Relaxed point defects in In3CdGeN5 (C2221)

Each is one defect in a periodic cell, named by the atoms that it adds and removes. Nearby atoms may have rearranged, and its site needn't be the most stable one. Unless it was free, the lattice is the bulk crystal's, which may come from another functional.

N in place of one Cd atom (Cd7Ge8In24N41, charge +1), loosely relaxed in r2SCAN:
80
Lattice="0 9.9507 0 0 4.9754 -9.9311 -11.7894 2.4877 4.9656" pbc="T T T"
N -2.472 8.857 -8.821
N -2.481 13.838 -8.822
N -0.01 11.247 -8.689
Cd -3.616 7.441 -7.485
Cd -3.654 12.458 -7.459
In -1.247 4.97 -7.441
In -1.273 9.992 -7.446
N -7.115 6.394 -6.38
N -7.125 11.324 -6.353
N -0.044 8.697 -6.177
N -2.489 6.057 -6.072
N -4.644 8.885 -6.061
N -2.51 11.064 -6.074
N -4.713 13.872 -6.051
Cd -8.163 14.878 -5.056
Ge -3.579 4.962 -4.985
In -5.815 7.442 -5.045
In -10.577 7.461 -4.995
In -1.319 7.466 -4.96
Cd -8.187 9.945 -4.957
Ge -3.567 9.961 -4.963
In -5.896 12.432 -4.978
In -1.302 12.421 -4.953
In -10.591 12.464 -5.002
N -2.5 3.883 -3.865
N -4.668 6.044 -3.894
N -2.493 8.874 -3.859
N -4.692 11.014 -3.903
N -0.062 6.285 -3.676
N -11.761 8.739 -3.691
N -9.339 6.369 -3.584
N -7.068 8.522 -3.579
N -9.303 11.376 -3.618
N -7.133 13.555 -3.595
Ge -7.95 7.176 -2.756
In -10.659 10.158 -2.6
In -5.804 4.878 -2.489
Cd -3.613 7.466 -2.48
In -1.21 9.934 -2.491
Cd -3.613 12.395 -2.472
Ge -8.204 12.456 -2.505
In -10.518 14.893 -2.463
In -1.293 4.962 -2.439
In -5.889 9.96 -2.446
N -7.085 11.406 -1.51
N -7.077 6.333 -1.415
N -9.302 13.518 -1.395
N -0.014 3.667 -1.24
N -11.767 6.193 -1.237
N -2.516 6.058 -1.081
N -4.671 8.863 -1.07
N -2.467 11.009 -1.098
N -4.674 3.84 -1.023
N -9.254 9.008 -0.88
N -8.459 9.609 -0.302
In -1.3 2.473 -0.005
Cd -8.185 4.931 0.003
Ge -3.581 4.956 0.019
In -5.902 7.486 0.009
In -1.294 7.464 -0.006
Ge -3.568 9.94 0.004
In -10.51 12.413 0.014
In -5.978 12.36 0.005
In -10.747 7.328 0.228
N -4.691 6.044 1.06
N -4.688 11.006 1.062
N -11.784 13.727 1.223
N -7.111 3.559 1.427
N -9.299 6.333 1.379
N -7.106 8.449 1.439
N -9.318 11.389 1.417
In -5.965 9.932 2.416
In -10.469 9.961 2.443
Ge -8.234 2.488 2.483
In -10.517 4.933 2.509
In -5.892 4.975 2.476
Ge -8.211 7.429 2.49
N -9.293 3.58 3.623
N -9.329 8.519 3.554
N -11.781 11.124 3.724

N in place of one Cd atom (Cd7Ge8In24N41, charge +3), loosely relaxed in r2SCAN:
80
Lattice="0 9.9507 0 0 4.9754 -9.9311 -11.7894 2.4877 4.9656" pbc="T T T"
N -2.473 8.839 -8.834
N -2.441 13.825 -8.849
N -0.016 11.272 -8.683
Cd -3.588 7.446 -7.459
In -1.306 10 -7.464
Cd -3.609 12.469 -7.453
In -1.232 4.966 -7.429
In -5.817 10.02 -7.429
N -7.094 6.357 -6.349
N -7.14 11.304 -6.331
N -0.101 8.667 -6.23
N -2.513 6.03 -6.062
N -4.636 8.894 -6.034
N -2.497 11.081 -6.017
N -4.713 13.832 -6.001
Ge -3.571 4.929 -4.952
In -10.553 7.426 -4.999
In -5.767 7.443 -4.982
In -1.343 7.453 -4.958
In -10.609 12.487 -5.009
In -1.233 12.476 -4.958
Cd -8.213 9.964 -4.941
Ge -3.568 9.967 -4.912
In -5.901 12.396 -4.946
Cd -8.146 14.84 -4.941
N -4.679 6.003 -3.862
N -2.485 3.854 -3.843
N -2.5 8.863 -3.831
N -4.745 10.985 -3.819
N -0.05 6.284 -3.712
N -11.733 8.699 -3.709
N -9.29 6.391 -3.566
N -7.08 8.538 -3.614
N -9.376 11.367 -3.614
N -7.096 13.386 -3.419
Ge -8.006 7.31 -2.651
In -1.243 4.957 -2.478
In -1.206 9.926 -2.486
In -10.609 10.032 -2.521
Ge -8.366 12.429 -2.47
Cd -3.587 12.387 -2.459
In -10.547 14.96 -2.471
In -5.845 4.899 -2.443
Cd -3.609 7.447 -2.449
In -5.95 9.896 -2.4
N -7.087 6.371 -1.398
N -9.355 13.551 -1.368
N -11.685 6.289 -1.189
N -2.496 6.025 -1.101
N -2.437 11.008 -1.087
N -7.555 11.102 -1.146
N -4.714 3.804 -1.017
N -4.681 8.875 -1.05
N -9.078 9.281 -0.97
N -8.6 10.387 -0.421
In -1.255 7.461 -0.064
In -10.662 12.452 -0.095
In -1.252 2.47 0.005
Ge -3.571 4.937 0.006
Cd -8.211 4.977 0.005
In -5.919 7.503 0.043
Ge -3.541 9.939 0.003
In -10.495 7.605 0.081
In -5.947 12.35 0.065
N -9.079 10.955 0.68
N -4.657 6.054 1.042
N -4.672 10.996 1.075
N -11.745 13.7 1.241
N -7.067 3.608 1.417
N -9.278 6.409 1.363
N -7.088 8.493 1.456
In -10.406 9.894 2.344
In -10.494 5.007 2.443
In -5.907 9.892 2.448
Ge -8.166 7.454 2.491
Ge -8.013 2.635 2.624
N -9.32 3.532 3.523
N -9.275 8.561 3.575
N -11.672 11.106 3.619
N -11.775 6.154 3.716

N in place of one Cd atom (Cd7Ge8In24N41, charge -1), loosely relaxed in r2SCAN:
80
Lattice="0 9.9507 0 0 4.9754 -9.9311 -11.7894 2.4877 4.9656" pbc="T T T"
N -2.485 8.874 -8.814
N -2.486 13.848 -8.818
N -0.024 11.244 -8.681
Cd -3.618 7.451 -7.466
Cd -3.666 12.46 -7.464
In -1.24 4.981 -7.436
In -1.265 9.981 -7.426
N -7.118 6.415 -6.379
N -7.163 11.299 -6.315
N -0.036 8.703 -6.157
N -2.492 6.062 -6.059
N -4.657 8.889 -6.057
N -2.519 11.069 -6.063
N -4.711 13.872 -6.033
Ge -3.576 4.962 -4.969
In -5.839 7.448 -5.013
In -10.584 7.476 -4.991
Ge -3.585 9.967 -4.954
In -10.591 12.433 -4.959
In -5.918 12.431 -4.968
In -1.289 12.435 -4.954
Cd -8.2 14.929 -5.031
In -1.315 7.476 -4.945
Cd -8.209 9.93 -4.908
N -2.499 3.881 -3.851
N -4.666 6.042 -3.886
N -2.505 8.883 -3.851
N -4.719 11.003 -3.886
N -0.045 6.299 -3.675
N -11.775 8.757 -3.695
N -0.004 11.243 -3.732
N -9.344 6.372 -3.597
N -7.057 8.495 -3.591
N -7.162 13.564 -3.617
N -9.344 11.344 -3.548
Ge -8.074 7.3 -2.627
In -5.845 4.891 -2.495
In -1.266 4.972 -2.454
Cd -3.622 7.471 -2.468
In -1.216 9.945 -2.484
Cd -3.637 12.396 -2.47
Ge -8.223 12.472 -2.502
In -10.528 14.913 -2.471
In -5.956 9.943 -2.414
In -10.593 10.018 -2.446
N -7.053 11.476 -1.527
N -7.07 6.309 -1.44
N -9.316 13.538 -1.39
N -8.946 8.592 -1.315
N -0.02 3.676 -1.235
N -11.778 6.196 -1.23
N 0.001 8.643 -1.239
N -2.511 6.056 -1.085
N -4.677 8.87 -1.061
N -2.475 11.022 -1.087
N -4.68 3.852 -1.028
N -8.156 9.259 -0.663
In -1.297 2.488 0.011
Cd -8.191 4.966 0.005
Ge -3.597 4.971 0.016
In -5.971 7.516 -0.011
In -1.298 7.466 -0.005
Ge -3.578 9.947 0.008
In -10.498 12.418 0.028
In -5.985 12.39 0.018
In -10.652 7.487 0.077
N -4.713 6.063 1.047
N -4.697 11.019 1.071
N -7.125 3.584 1.436
N -9.329 6.39 1.361
N -9.313 11.405 1.431
N -7.055 8.412 1.534
In -5.969 9.947 2.441
In -10.449 9.971 2.447
Ge -8.249 2.505 2.491
In -10.52 4.97 2.483
In -5.904 4.999 2.486
Ge -8.228 7.428 2.521
N -9.315 3.608 3.619
N -9.345 8.517 3.589

N in place of one Cd atom (Cd7Ge8In24N41, charge +2, atomic moments summing to 0.7 μB), loosely relaxed in r2SCAN:
80
Lattice="0 9.9507 0 0 4.9754 -9.9311 -11.7894 2.4877 4.9656" pbc="T T T"
N -2.477 8.859 -8.821
N -2.486 13.836 -8.822
N -0.019 11.248 -8.686
Cd -3.608 7.446 -7.479
Cd -3.64 12.452 -7.457
In -1.252 4.968 -7.444
In -1.277 9.99 -7.443
N -7.12 6.387 -6.372
N -7.123 11.346 -6.379
N -0.049 8.693 -6.176
N -2.495 6.055 -6.074
N -4.654 8.888 -6.06
N -2.512 11.062 -6.069
N -4.713 13.864 -6.051
Ge -3.578 4.963 -4.984
In -5.815 7.44 -5.045
In -10.578 7.459 -4.994
In -1.329 7.466 -4.96
Cd -8.197 9.945 -4.97
Ge -3.571 9.959 -4.965
In -5.894 12.432 -4.98
In -1.301 12.42 -4.953
In -10.616 12.466 -5.001
Cd -8.17 14.872 -5.046
N -2.502 3.882 -3.869
N -4.674 6.04 -3.896
N -2.503 8.874 -3.859
N -4.698 11.018 -3.901
N -0.068 6.288 -3.676
N -11.761 8.736 -3.692
N -9.333 6.364 -3.584
N -7.075 8.528 -3.586
N -9.308 11.37 -3.625
N -7.127 13.529 -3.574
Ge -7.947 7.177 -2.76
In -10.666 10.151 -2.594
In -5.803 4.884 -2.491
Cd -3.607 7.46 -2.485
In -5.87 9.937 -2.463
In -1.222 9.933 -2.491
Cd -3.602 12.399 -2.475
Ge -8.245 12.465 -2.514
In -10.53 14.897 -2.464
In -1.297 4.96 -2.442
N -7.065 11.421 -1.525
N -7.083 6.331 -1.414
N -9.316 13.515 -1.393
N -0.021 3.665 -1.241
N -11.767 6.2 -1.235
N -2.518 6.057 -1.083
N -4.673 8.863 -1.068
N -2.474 11.011 -1.097
N -4.678 3.841 -1.03
N -9.162 9.061 -0.855
N -8.347 9.635 -0.292
In -1.305 2.471 -0.004
Cd -8.194 4.929 0.002
Ge -3.579 4.955 0.016
In -5.88 7.465 -0.013
In -1.297 7.467 -0.009
Ge -3.567 9.941 0.005
In -10.522 12.403 0.02
In -5.958 12.382 0.022
In -10.754 7.344 0.224
N -4.693 6.042 1.063
N -4.69 11.009 1.061
N -11.788 13.719 1.225
N -7.118 3.561 1.425
N -9.311 6.338 1.375
N -9.296 11.364 1.397
N -7.071 8.424 1.472
In -10.484 9.968 2.443
In -5.938 9.954 2.439
Ge -8.233 2.48 2.48
In -10.531 4.93 2.506
In -5.892 4.969 2.472
Ge -8.258 7.421 2.503
N -9.296 3.575 3.61
N -9.338 8.526 3.563
N -11.785 11.131 3.722

N in place of one Cd atom (Cd7Ge8In24N41, charge +4, atomic moments summing to 0.7 μB), loosely relaxed in r2SCAN:
80
Lattice="0 9.9507 0 0 4.9754 -9.9311 -11.7894 2.4877 4.9656" pbc="T T T"
N -2.47 8.845 -8.837
N -2.449 13.829 -8.848
N -0.02 11.276 -8.677
Cd -3.579 7.461 -7.465
In -1.299 9.997 -7.46
In -1.232 4.969 -7.432
In -5.817 9.999 -7.44
Cd -3.585 12.462 -7.448
In -5.846 14.928 -7.437
N -7.108 6.354 -6.353
N -7.117 11.338 -6.364
N -0.086 8.659 -6.233
N -2.52 6.034 -6.07
N -4.644 8.897 -6.035
N -2.496 11.077 -6.019
N -4.708 13.824 -6.002
Ge -3.569 4.939 -4.951
In -10.55 7.433 -5
In -5.779 7.452 -4.98
In -1.347 7.457 -4.969
Cd -8.218 9.963 -4.957
In -10.63 12.483 -4.992
In -1.239 12.475 -4.958
Ge -3.571 9.969 -4.917
In -5.899 12.406 -4.932
Cd -8.156 14.843 -4.936
N -4.688 6.007 -3.869
N -2.494 3.856 -3.848
N -2.501 8.866 -3.84
N -4.748 10.991 -3.826
N -0.065 6.286 -3.713
N -11.73 8.701 -3.707
N -9.29 6.395 -3.567
N -7.086 8.551 -3.618
N -9.364 11.361 -3.621
N -7.106 13.395 -3.424
Ge -8.013 7.324 -2.654
In -5.849 4.901 -2.453
In -1.252 4.954 -2.478
Cd -3.594 7.451 -2.47
In -1.215 9.929 -2.488
In -10.591 10.021 -2.517
Ge -8.366 12.43 -2.469
Cd -3.588 12.389 -2.459
In -10.544 14.962 -2.469
In -5.953 9.909 -2.409
N -7.1 6.375 -1.399
N -9.357 13.544 -1.364
N -11.694 6.282 -1.194
N -2.501 6.032 -1.104
N -4.681 8.886 -1.062
N -2.441 11.012 -1.089
N -7.54 11.109 -1.142
N -4.716 3.814 -1.023
N -9.053 9.269 -0.945
N -8.565 10.381 -0.399
In -1.261 7.464 -0.058
In -10.662 12.444 -0.091
In -1.251 2.467 0.007
Ge -3.565 4.935 -0.001
Cd -8.219 4.974 0.003
In -5.853 7.452 -0.019
Ge -3.54 9.943 0
In -10.53 7.601 0.071
In -5.947 12.362 0.051
N -9.044 10.947 0.718
N -4.649 6.051 1.052
N -4.675 11.006 1.062
N -11.752 13.695 1.235
N -7.07 3.61 1.407
N -9.301 6.411 1.354
N -6.974 8.384 1.56
In -10.516 4.995 2.445
In -10.446 9.908 2.352
Ge -8.257 7.412 2.536
Ge -8.023 2.621 2.597
N -9.312 3.536 3.515
N -9.301 8.57 3.576
N -11.685 11.117 3.631
N -11.78 6.157 3.717

N in place of one Ge atom (Cd8Ge7In24N41, charge +1), loosely relaxed in r2SCAN:
80
Lattice="0 9.9507 0 0 4.9754 -9.9311 -11.7894 2.4877 4.9656" pbc="T T T"
N -2.495 8.855 -8.824
N -0.01 6.245 -8.703
N -0.059 11.304 -8.717
In -1.314 5.002 -7.509
Cd -3.598 7.434 -7.47
In -1.23 9.963 -7.462
Cd -3.619 12.466 -7.468
N -7.034 6.361 -6.432
N -7.11 11.359 -6.393
N -0.067 3.696 -6.266
N -0.012 8.668 -6.21
N -2.505 6.057 -6.062
N -4.67 8.865 -6.058
N -2.491 11.052 -6.095
N -4.663 13.846 -6.019
In -10.524 7.463 -4.966
In -5.881 7.462 -4.966
In -1.284 7.462 -4.965
Ge -3.566 9.953 -4.993
In -10.612 12.437 -4.967
In -5.909 12.438 -4.965
In -1.292 12.436 -4.965
Cd -8.157 14.917 -4.998
Ge -3.565 4.97 -4.938
Cd -8.157 9.959 -4.933
N -4.669 6.059 -3.873
N -2.506 8.866 -3.869
N -4.663 11.029 -3.911
N -2.49 3.871 -3.836
N -0.011 6.256 -3.722
N -0.068 11.226 -3.663
N -9.247 6.384 -3.585
N -9.328 11.369 -3.584
N -7.034 8.563 -3.499
N -7.109 13.517 -3.537
In -5.885 4.979 -2.466
In -1.228 4.961 -2.47
Ge -8.182 7.481 -2.462
Cd -3.597 7.487 -2.461
In -10.521 9.947 -2.487
Ge -8.23 12.443 -2.473
Cd -3.618 12.409 -2.464
In -10.511 14.945 -2.505
In -1.315 9.919 -2.421
In -5.803 9.983 -2.426
N -7.039 6.443 -1.378
N -9.315 8.542 -1.386
N -7.111 11.354 -1.412
N -9.321 13.54 -1.37
N -0.061 3.618 -1.215
N -0.01 8.679 -1.227
N -4.656 3.889 -1.069
N -2.495 6.067 -1.107
N -4.464 9.072 -0.873
N -2.725 10.827 -0.892
In -1.366 2.41 0.029
Cd -8.142 4.976 0
Ge -3.559 4.973 0
In -10.588 7.449 -0.022
In -5.815 7.531 0.034
In -1.365 7.537 -0.028
Cd -8.211 9.95 0
N -3.584 9.95 -0.002
In -10.588 12.45 0.022
In -5.816 12.369 -0.034
N -2.723 9.068 0.895
N -4.466 10.829 0.875
N -4.656 6.058 1.067
N -7.039 3.508 1.378
N -9.322 6.359 1.371
N -7.112 8.546 1.412
N -9.314 11.358 1.386
In -5.804 9.915 2.427
Ge -8.18 2.469 2.462
In -10.511 4.952 2.505
In -5.885 4.971 2.467
Ge -8.231 7.457 2.473
In -10.523 9.953 2.486
N -9.246 3.564 3.585
N -9.328 8.533 3.583

N in place of one Ge atom (Cd8Ge7In24N41, charge +2, atomic moments summing to 0.7 μB), loosely relaxed in r2SCAN:
80
Lattice="0 9.9507 0 0 4.9754 -9.9311 -11.7894 2.4877 4.9656" pbc="T T T"
N -2.509 8.845 -8.83
N -0.003 6.249 -8.704
N -0.057 11.29 -8.712
In -1.289 5.006 -7.507
In -1.23 9.961 -7.46
Cd -3.613 12.456 -7.462
In -5.824 14.875 -7.475
Cd -3.59 7.468 -7.442
N -7.036 6.363 -6.43
N -7.114 11.361 -6.391
N -0.065 3.696 -6.264
N -0.021 8.665 -6.207
N -2.518 6.058 -6.081
N -2.487 11.045 -6.087
N -4.674 8.87 -6.047
N -4.659 13.836 -6.023
In -10.519 7.462 -4.965
In -5.891 7.462 -4.965
In -1.29 7.461 -4.965
Ge -3.568 9.961 -4.988
In -10.599 12.436 -4.968
In -5.917 12.438 -4.965
In -1.286 12.436 -4.965
Cd -8.169 14.919 -4.992
Ge -3.567 4.963 -4.943
Cd -8.169 9.956 -4.938
N -4.673 6.054 -3.884
N -2.518 8.865 -3.851
N -4.659 11.039 -3.907
N -2.485 3.879 -3.844
N -0.021 6.26 -3.723
N -0.064 11.226 -3.667
N -9.25 6.385 -3.58
N -9.325 11.365 -3.582
N -7.038 8.561 -3.5
N -7.113 13.515 -3.539
In -5.894 4.979 -2.476
In -1.228 4.962 -2.47
Ge -8.186 7.482 -2.459
Cd -3.59 7.456 -2.488
In -10.518 9.95 -2.481
In -5.825 10 -2.455
Ge -8.234 12.444 -2.475
Cd -3.612 12.419 -2.471
In -10.511 14.944 -2.502
In -1.287 9.914 -2.424
N -7.043 6.437 -1.382
N -9.315 8.543 -1.382
N -7.107 11.353 -1.409
N -9.322 13.537 -1.37
N -0.057 3.629 -1.22
N -0.002 8.674 -1.224
N -4.654 3.896 -1.08
N -2.508 6.077 -1.102
N -2.704 10.833 -0.903
N -4.463 9.106 -0.839
In -5.837 12.406 -0.053
In -1.342 2.42 0.027
Cd -8.158 4.975 0.001
Ge -3.57 4.974 0
In -10.589 7.452 -0.02
In -1.342 7.525 -0.026
Cd -8.219 9.95 0
N -3.534 9.951 -0.002
In -10.588 12.448 0.02
In -5.839 7.495 0.05
N -4.464 10.795 0.841
N -2.703 9.063 0.903
N -4.657 6.053 1.077
N -7.041 3.512 1.381
N -9.323 6.363 1.371
N -7.107 8.547 1.41
N -9.313 11.357 1.383
Ge -8.183 2.466 2.46
In -10.509 4.952 2.502
In -5.895 4.971 2.476
Ge -8.236 7.456 2.475
In -10.519 9.951 2.48
N -9.248 3.563 3.581
N -9.325 8.537 3.581

N in place of one In atom (Cd8Ge8In23N41, charge +2), loosely relaxed in r2SCAN:
80
Lattice="0 9.9507 0 0 4.9754 -9.9311 -11.7894 2.4877 4.9656" pbc="T T T"
N -2.488 8.848 -8.838
N -2.466 13.869 -8.769
N -0.05 11.152 -8.609
In -1.125 4.99 -7.508
In -1.327 9.869 -7.386
In -5.889 9.967 -7.419
Cd -3.593 12.438 -7.423
In -5.872 14.954 -7.429
Cd -3.515 7.497 -7.34
N -7.125 6.385 -6.357
N -7.138 11.405 -6.367
N -0.019 3.685 -6.214
N -4.674 8.874 -6.015
N -2.487 11.015 -6.042
N -4.568 13.945 -6.021
N -0.256 8.1 -5.9
N -1.915 6.398 -5.831
N -0.848 7.034 -5.262
In -10.546 7.43 -5.009
In -5.9 7.469 -4.955
Cd -8.182 9.965 -4.955
In -10.602 12.434 -4.962
In -1.277 12.412 -4.967
In -5.901 12.491 -4.966
Cd -8.242 14.915 -4.995
Ge -3.562 9.929 -4.896
Ge -3.529 4.976 -4.82
N -0.224 6.493 -4.15
N -4.657 6.072 -3.864
N -4.719 11.069 -3.914
N -2.451 3.865 -3.829
N -11.759 8.777 -3.792
N -2.515 8.886 -3.834
N -0.012 11.219 -3.717
N -9.337 6.359 -3.565
N -7.113 8.54 -3.538
N -9.359 11.354 -3.545
N -7.167 13.535 -3.547
In -5.907 4.969 -2.459
In -1.287 5.036 -2.508
Ge -8.21 7.439 -2.491
Cd -3.564 7.539 -2.495
In -10.476 9.871 -2.511
In -1.287 9.904 -2.498
In -5.873 9.959 -2.47
Ge -8.233 12.423 -2.451
Cd -3.632 12.394 -2.453
In -10.524 14.877 -2.479
N -7.131 6.371 -1.388
N -9.28 8.542 -1.373
N -7.092 11.38 -1.392
N -0.027 3.748 -1.313
N -9.392 13.443 -1.341
N -0.032 8.613 -1.234
N -4.672 3.904 -1.064
N -2.498 6.089 -1.096
N -2.473 11.039 -1.077
N -4.689 8.912 -1.003
In -10.517 7.404 -0.074
In -5.861 2.49 0.044
In -1.28 2.518 -0.044
Cd -8.205 4.937 0.01
Ge -3.57 4.983 0.007
In -5.895 7.465 0.016
Cd -8.143 9.951 0.004
Ge -3.55 9.978 0.043
In -1.295 7.439 0.056
In -10.604 12.374 0.084
N -4.669 6.057 1.089
N -4.597 11.078 1.166
N -7.109 3.574 1.429
N -9.339 6.403 1.376
N -7.1 8.556 1.443
N -9.286 11.337 1.387
In -10.573 9.997 2.413
Ge -8.211 2.495 2.495
In -10.524 4.974 2.48
Ge -8.245 7.494 2.478
N -9.421 8.56 3.52
N -9.307 3.585 3.581

N in place of one In atom (Cd8Ge8In23N41, charge -2), loosely relaxed in r2SCAN:
80
Lattice="0 9.9507 0 0 4.9754 -9.9311 -11.7894 2.4877 4.9656" pbc="T T T"
N -2.494 8.862 -8.791
N -2.478 13.817 -8.849
N -0.011 6.293 -8.679
N -0.055 11.158 -8.598
In -1.266 4.989 -7.431
In -5.875 9.973 -7.426
Cd -3.588 12.444 -7.43
In -5.875 14.918 -7.439
Cd -3.55 7.453 -7.34
In -1.262 9.827 -7.301
N -7.095 6.39 -6.354
N -7.179 11.348 -6.379
N -2.569 5.948 -6.141
N -4.692 8.914 -6.005
N -2.488 11.035 -6.037
N -4.743 13.79 -6.016
Ge -3.578 4.953 -5.016
In -10.597 7.458 -4.956
In -5.854 7.459 -4.954
N -0.621 7.457 -4.967
In -10.627 12.436 -4.955
In -5.976 12.433 -4.955
In -1.264 12.432 -4.955
Cd -8.206 14.926 -4.977
Cd -8.203 9.942 -4.934
Ge -3.576 9.962 -4.895
N -2.487 3.882 -3.874
N -4.691 6.003 -3.903
N -4.741 11.077 -3.894
N -2.561 8.965 -3.775
N -9.323 6.365 -3.582
N -7.097 8.528 -3.553
N -9.364 11.355 -3.547
N -7.177 13.522 -3.533
In -1.261 5.085 -2.605
Cd -3.543 7.463 -2.573
In -5.874 4.944 -2.482
Ge -8.184 7.423 -2.505
In -10.47 9.88 -2.469
In -5.873 9.949 -2.471
In -1.267 9.928 -2.478
Ge -8.245 12.428 -2.455
Cd -3.587 12.423 -2.479
In -10.539 14.903 -2.483
N -7.102 6.353 -1.411
N -9.23 8.526 -1.399
N -7.118 11.367 -1.402
N -9.349 13.497 -1.353
N -0.052 3.756 -1.308
N -11.782 6.18 -1.236
N -0.013 8.623 -1.232
N -4.671 3.884 -1.052
N -2.493 6.052 -1.119
N -4.679 8.863 -1.065
N -2.481 11.048 -1.061
N -11.738 10.768 -0.828
In -10.511 7.452 -0.083
In -5.886 2.483 0.027
In -1.291 2.526 -0.007
Cd -8.187 4.973 0.012
Ge -3.564 4.968 0.01
In -1.289 7.413 0.028
In -5.884 7.456 -0.005
Cd -8.158 9.947 0.011
Ge -3.575 9.943 0.011
In -10.506 12.441 0.103
N -11.731 9.138 0.835
N -4.669 6.054 1.073
N -4.681 11.025 1.083
N -11.781 13.711 1.257
N -7.102 3.589 1.433
N -9.352 6.398 1.373
N -7.116 8.526 1.42
N -9.226 11.369 1.422
Ge -8.183 2.52 2.53
In -10.539 4.989 2.502
Ge -8.246 7.468 2.473
In -10.472 10.014 2.487
N -9.323 3.579 3.605
N -9.366 8.539 3.566

N in place of one In atom (Cd8Ge8In23N41, charge +3, atomic moments summing to 0.7 μB), loosely relaxed in r2SCAN:
80
Lattice="0 9.9507 0 0 4.9754 -9.9311 -11.7894 2.4877 4.9656" pbc="T T T"
N -2.491 8.84 -8.839
N -2.458 13.869 -8.78
N -0.044 11.15 -8.609
In -1.125 4.989 -7.507
Cd -3.518 7.484 -7.362
In -1.318 9.867 -7.407
Cd -3.596 12.447 -7.44
In -5.868 14.953 -7.431
N -7.119 6.382 -6.359
N -7.13 11.398 -6.369
N -0.022 3.684 -6.212
N -2.474 11.012 -6.052
N -4.677 8.867 -6.033
N -4.561 13.942 -6.022
N -0.284 8.116 -5.866
N -1.928 6.403 -5.814
N -0.855 7.027 -5.249
In -10.531 7.432 -4.993
In -5.908 7.467 -4.956
Cd -8.185 9.965 -4.959
Ge -3.621 9.989 -4.975
In -10.591 12.435 -4.967
In -1.273 12.414 -4.965
In -5.908 12.503 -4.975
Cd -8.243 14.916 -4.998
Ge -3.528 4.971 -4.816
N -0.231 6.484 -4.137
N -4.655 6.076 -3.868
N -4.72 11.066 -3.915
N -2.451 3.858 -3.828
N -11.76 8.781 -3.785
N -2.652 9.004 -3.698
N -0.003 11.214 -3.726
N -9.332 6.355 -3.562
N -7.166 13.529 -3.553
N -7.117 8.538 -3.542
N -9.359 11.352 -3.546
In -5.918 4.965 -2.463
In -1.274 5.018 -2.507
Ge -8.212 7.439 -2.489
In -10.476 9.877 -2.507
In -5.892 9.955 -2.472
Ge -8.233 12.421 -2.456
Cd -3.638 12.407 -2.452
In -10.521 14.877 -2.477
Cd -3.613 7.464 -2.431
In -1.208 9.958 -2.44
N -7.128 6.374 -1.391
N -9.283 8.545 -1.373
N -7.093 11.377 -1.395
N -0.015 3.738 -1.313
N -9.387 13.443 -1.346
N -0.019 8.611 -1.231
N -4.677 3.906 -1.068
N -2.478 6.071 -1.089
N -2.472 11.044 -1.088
N -4.674 8.905 -1.027
In -10.513 7.401 -0.073
In -5.865 2.487 0.037
In -1.274 2.522 -0.042
Cd -8.203 4.937 0.001
Ge -3.57 4.974 0.006
In -5.898 7.463 0.015
Cd -8.144 9.949 0.006
Ge -3.542 9.972 0.033
In -1.283 7.434 0.057
In -10.58 12.373 0.081
N -4.662 6.058 1.084
N -4.597 11.067 1.148
N -7.114 3.567 1.42
N -9.328 6.402 1.373
N -7.092 8.556 1.44
N -9.282 11.332 1.39
In -10.562 9.99 2.414
Ge -8.207 2.49 2.494
In -10.504 4.976 2.477
In -5.903 4.988 2.487
Ge -8.236 7.492 2.475
N -9.412 8.558 3.517
N -9.305 3.579 3.58

N in place of one In atom (Cd8Ge8In23N41, charge +1, atomic moments summing to 0.7 μB), loosely relaxed in r2SCAN:
80
Lattice="0 9.9507 0 0 4.9754 -9.9311 -11.7894 2.4877 4.9656" pbc="T T T"
N -2.486 8.849 -8.829
N -2.462 13.871 -8.773
N -0.049 11.138 -8.597
In -1.138 5.001 -7.491
In -5.895 9.965 -7.421
Cd -3.583 12.437 -7.426
In -5.864 14.957 -7.426
Cd -3.512 7.5 -7.326
In -1.318 9.842 -7.347
N -7.127 6.382 -6.36
N -7.133 11.413 -6.365
N -0.014 3.675 -6.215
N -4.683 8.884 -6.011
N -2.498 11.023 -6.039
N -4.544 13.964 -6.016
N -0.256 8.087 -5.922
N -1.951 6.395 -5.835
N -0.871 7.034 -5.258
In -10.549 7.432 -5.004
In -5.901 7.47 -4.957
Cd -8.181 9.962 -4.956
In -10.598 12.434 -4.963
In -1.278 12.413 -4.962
In -5.885 12.503 -4.97
Cd -8.248 14.914 -4.999
Ge -3.564 9.933 -4.891
Ge -3.502 5.021 -4.82
N -0.205 6.459 -4.174
N -4.658 6.089 -3.854
N -4.718 11.077 -3.911
N -2.444 3.88 -3.828
N -11.761 8.775 -3.795
N -2.512 8.887 -3.835
N -0.016 11.217 -3.708
N -9.335 6.354 -3.568
N -7.112 8.537 -3.538
N -9.355 11.342 -3.549
N -7.163 13.535 -3.549
In -5.897 4.968 -2.464
In -1.272 5.063 -2.519
Ge -8.208 7.433 -2.491
Cd -3.557 7.546 -2.487
In -10.484 9.865 -2.502
In -1.292 9.904 -2.492
In -5.873 9.962 -2.474
Ge -8.236 12.421 -2.458
Cd -3.62 12.409 -2.459
In -10.523 14.873 -2.472
N -7.128 6.362 -1.391
N -9.268 8.537 -1.377
N -7.093 11.381 -1.395
N -0.026 3.75 -1.315
N -9.399 13.425 -1.335
N -0.031 8.614 -1.229
N -4.668 3.904 -1.059
N -2.497 6.09 -1.088
N -2.478 11.044 -1.078
N -4.693 8.916 -1.002
In -10.518 7.409 -0.077
In -5.861 2.492 0.042
In -1.281 2.521 -0.045
Cd -8.214 4.926 -0.001
Ge -3.567 4.983 0.014
In -5.897 7.462 0.011
Cd -8.145 9.952 0.004
Ge -3.549 9.978 0.043
In -1.288 7.434 0.067
In -10.647 12.346 0.074
N -4.673 6.059 1.09
N -4.594 11.083 1.165
N -7.115 3.57 1.427
N -9.327 6.396 1.369
N -7.092 8.559 1.443
N -9.301 11.335 1.383
In -10.598 9.988 2.398
Ge -8.22 2.488 2.49
In -10.522 4.974 2.475
Ge -8.244 7.494 2.472
N -9.42 8.565 3.512
N -9.305 3.584 3.581
